KGaOS (Pmm2)

KGaOS was derived from KGaOSe (Pmm2; itself a randomly generated crystal) by replacing Se by S.

VASP relaxed the cell in r2SCAN, with PBE PAW potentials (O, S, K_sv, Ga_d), a 520 eV cutoff, Gaussian smearing of 0.1 eV. A copy was also relaxed with PBEsol (VASP) and the machine-learned potential SevenNet-0.

Computing times, on virtual CPUs of a shared Intel Xeon server
Method | k-points | One run
r2SCAN (VASP) | 11×9×5 | 2.6 min on 1 CPU
PBEsol (VASP) | 11×9×5 | 52 s on 1 CPU
r2SCAN+D4 (VASP) | 11×9×5 | 3.1 min on 1 CPU
SevenNet-0 | n/a | under 1 s on 1 CPU
One run is the wall time to compute the 4-atom cell from scratch, at fixed geometry with those k-points, plus any analysis of its bands, orbitals and charges, which differs between methods.

A machine-learned potential finds that this structure, once disturbed, distorts and gains at least 54 meV per atom. The formation energy's elemental references include the S8 molecule. The density of states is a broadened average over interpolated bands, and can be 20% or more from the value at the Fermi level itself.

data_KGaOS
_symmetry_space_group_name_H-M 'Pmm2'
_symmetry_Int_Tables_number 25
_cell_length_a 3.305
_cell_length_b 3.749
_cell_length_c 6.606
_cell_angle_alpha 90
_cell_angle_beta 90
_cell_angle_gamma 90
loop_
_atom_site_label
_atom_site_fract_x
_atom_site_fract_y
_atom_site_fract_z
O1 0.5 0 0.825
K1 0.5 0.5 0.557
Ga1 0 0 0.9767
S1 0 0.5 0.1712

Property | Method and value
Band gap (eV) | r2SCAN gives 0.24, PBEsol gives 0.00
Formation energy (eV/atom) | r2SCAN gives −1.386, PBEsol gives −1.254, SevenNet-0 gives −1.247
Volume per atom (Å³) | r2SCAN gives 20.47, PBEsol gives 20.22, SevenNet-0 gives 21.22
Density of states at E_F (states/eV per atom) | PBEsol gives 0.08
Highest phonon at Γ (cm⁻¹) | SevenNet-0 gives 409

At 0 K, local-orbital LDA in the program SIESTA finds no imaginary vibration at the zone centre, though SevenNet-0 finds it unstable against strain.